Crystal record: Na2CdSnO4 (P-6m2)

Na2CdSnO4 was built from Na2PbSnO4 (P-6m2; itself a randomly generated crystal) by replacing Pb by Cd.

The geometry is from PBE (GPAW, 800 eV cutoff) under symmetry constraints. Single-point runs followed with r2SCAN (VASP). Values from the machine-learned potential MACE-MPA-0 follow a separate relaxation.

Computing times, on virtual CPUs of a shared server
Method | k-points | One run
PBE (GPAW) | 11×11×4 | 3.4 min on 2 CPUs
r2SCAN (VASP) | 11×11×4 | not given
MACE-MPA-0 | n/a | under 1 s on 1 CPU
One run is the wall time to compute the 8-atom cell from scratch, at fixed geometry with those k-points, plus any analysis of its bands, orbitals and charges, which differs between methods.

data_Na2CdSnO4
_symmetry_space_group_name_H-M 'P-6m2'
_symmetry_Int_Tables_number 187
_cell_length_a 3.827
_cell_length_b 3.827
_cell_length_c 9.481
_cell_angle_alpha 90
_cell_angle_beta 90
_cell_angle_gamma 120
loop_
_atom_site_label
_atom_site_fract_x
_atom_site_fract_y
_atom_site_fract_z
O1 0 0 0
O2 0.6667 0.3333 0.2068
O3 0 0 0.5
Na1 0 0 0.2529
Sn1 0.6667 0.3333 0
Cd1 0.6667 0.3333 0.5

Na has 5 O at 2.25 to 2.40 Å; Cd has 3 O at 2.21 Å; Sn has 5 O at 1.96 to 2.21 Å.

At 0 K, MACE-MPA-0 finds no imaginary vibration in a supercell of 32 atoms.

Band gap (eV): PBE gives 0.34, r2SCAN gives 0.83
Formation energy (eV/atom): PBE gives −1.342, MACE-MPA-0 gives −1.481
Volume per atom (Å³): PBE gives 15.03, MACE-MPA-0 gives 15.44
Bulk modulus (GPa): MACE-MPA-0 gives 64

In PBE the gap is indirect; the valence edge is mainly O p; the conduction edge is mainly Cd s and O s.